Relaxed crystal structures

(C3H7N6)2Cl2·H2O (Cmc21), relaxed in r2SCAN+D4:
{"group": "Cmc2_1", "cell": {"a": 16.603, "b": 12.141, "c": 6.887}, "sites": [["C", "8b", 0.1949, 0.0862, 0], ["C", "8b", 0.1963, 0.1082, 0.4984], ["C", "8b", 0.1948, 0.4907, 0.0995], ["H", "4a", 0, 0.2639, 0.7242], ["H", "4a", 0, 0.3268, 0.9174], ["H", "8b", 0.0903, 0.4201, 0.1919], ["H", "8b", 0.0905, 0.4364, 0.6927], ["H", "8b", 0.0963, 0.1716, 0.9211], ["H", "8b", 0.1017, 0.2028, 0.4047], ["H", "8b", 0.0993, 0.0095, 0.4101], ["H", "8b", 0.1767, 0.2517, 1.0139], ["H", "8b", 0.183, 0.2742, 0.5066], ["O", "4a", 0, 0.3383, 0.7769], ["N", "8b", 0.1199, 0.4919, 0.1659], ["N", "8b", 0.1536, 0.1774, 0.9707], ["N", "8b", 0.1581, 0.0114, 0.4565], ["N", "8b", 0.1574, 0.2009, 0.466], ["N", "8b", 0.2293, 0.3913, 0.0692], ["N", "8b", 0.2308, 0.411, 0.5694], ["Cl", "4a", 0, 0.0746, 0.7401], ["Cl", "4a", 0, 0.2829, 0.2321]]}

Y2O2(CN2) (P-3m1), relaxed in r2SCAN+D4:
{"group": "P-3m1", "cell": {"a": 3.698, "c": 8.164}, "sites": [["Y", "2d", "1/3", "2/3", 0.1776], ["O", "2d", "1/3", "2/3", 0.8967], ["C", "1b", 0, 0, 0.5], ["N", "2c", 0, 0, 0.3498]]}

Si(CN2)2 (Pn-3m), relaxed in r2SCAN+D4:
{"group": "Pn-3m", "origin": 1, "cell": {"a": 6.635}, "sites": [["Si", "2a", 0, 0, 0], ["C", "4b", 0.25, 0.25, 0.25], ["N", "8e", 0.1456, 0.1456, 0.1456]]}

Si2CN2H2 (Cmc21), relaxed in r2SCAN+D4:
{"group": "Cmc2_1", "cell": {"a": 9.673, "b": 5.436, "c": 4.831}, "sites": [["Si", "8b", 0.1771, 0.1544, 0.29], ["N", "8b", 0.2111, 0.1302, 0.6408], ["C", "4a", 0, 0.2569, 0.2], ["H", "4a", 0, 0.4548, 0.2424], ["H", "4a", 0, 0.2484, 0.9728]]}

Si2CN2H2 (Cmc21), relaxed in r2SCAN:
{"group": "Cmc2_1", "cell": {"a": 9.705, "b": 5.459, "c": 4.844}, "sites": [["Si", "8b", 0.1775, 0.1536, 0.29], ["N", "8b", 0.2122, 0.1296, 0.6401], ["C", "4a", 0, 0.2544, 0.202], ["H", "4a", 0, 0.4512, 0.2462], ["H", "4a", 0, 0.2479, 0.9752]]}

Si2CN2H2 (Aea2), relaxed in r2SCAN+D4:
{"group": "Aea2", "cell": {"a": 5.393, "b": 9.742, "c": 4.795}, "sites": [["Si", "8b", 0.9083, 0.1757, 0.29], ["N", "8b", 0.8811, 0.2088, 0.6433], ["C", "4a", 0, 0, 0.1682], ["H", "8b", 0.1518, 0.0261, 0.0263]]}

Al2(CN2)Br4 (C2/m), relaxed in r2SCAN+D4:
{"group": "C2/m", "cell": {"a": 12.507, "b": 5.036, "c": 9.198, "beta": 123.72}, "sites": [["Al", "4i", 0.1159, 0, 0.1728], ["Br", "4i", 0.3076, 0, 0.208], ["Br", "4i", 0.0992, 0, 0.4022], ["N", "4g", 0, 0.2587, 0], ["C", "2b", 0, 0.5, 0]]}

Al2(CN2)I4 (C2/m), relaxed in r2SCAN+D4:
{"group": "C2/m", "cell": {"a": 14.28, "b": 5.027, "c": 10.387, "beta": 125.61}, "sites": [["Al", "4i", 0.1039, 0, 0.1602], ["I", "4i", 0.2934, 0, 0.2058], ["I", "4i", 0.0883, 0, 0.3841], ["N", "4g", 0, 0.2583, 0], ["C", "2b", 0, 0.5, 0]]}

ZnCN2 (C2/c), relaxed in r2SCAN+D4:
{"group": "C2/c", "cell": {"a": 4.664, "b": 4.7, "c": 9.163, "beta": 96.64}, "sites": [["Zn", "4e", 0, 0.945, 0.25], ["C", "4d", 0.25, 0.25, 0.5], ["N", "8f", 0.2768, 0.1987, 0.3715]]}

ZnCN2 (C2/c), relaxed in r2SCAN:
{"group": "C2/c", "cell": {"a": 4.703, "b": 4.718, "c": 9.177, "beta": 96.02}, "sites": [["Zn", "4e", 0, 0.9493, 0.25], ["C", "4d", 0.25, 0.25, 0.5], ["N", "8f", 0.2741, 0.2025, 0.3708]]}

Zn2(CN2)Cl2 (C2/m), relaxed in r2SCAN+D4:
{"group": "C2/m", "cell": {"a": 20.075, "b": 3.387, "c": 3.616, "beta": 96.02}, "sites": [["C", "2a", 0, 0, 0], ["N", "4i", 0.0585, 0, 0.135], ["Zn", "4i", 0.6122, 0, 0.1748], ["Cl", "4i", 0.6807, 0, 0.7111]]}

C2H4O2N2 (P-1), relaxed in r2SCAN+D4:
{"group": "P-1", "cell": {"a": 3.497, "b": 5.141, "c": 5.617, "alpha": 84.08, "beta": 114.54, "gamma": 115.66}, "sites": [["C", "2i", 0.0025, 0.0076, 0.1361], ["O", "2i", 0.0079, 0.2239, 0.2198], ["N", "2i", -0.0017, 0.7772, 0.2643], ["H", "2i", -0.0075, 0.7681, 0.4454], ["H", "2i", -0.008, 0.6077, 0.1829]]}
